Relaxed crystal structures

CsNbCl3 (P63/mmc), relaxed in PBE:
{"group": "P6_3/mmc", "cell": {"a": 7.358, "c": 6.798}, "sites": [["Cs", "2c", "1/3", "2/3", 0.25], ["Nb", "2a", 0, 0, 0], ["Cl", "6h", 0.8453, 0.6906, 0.25]]}
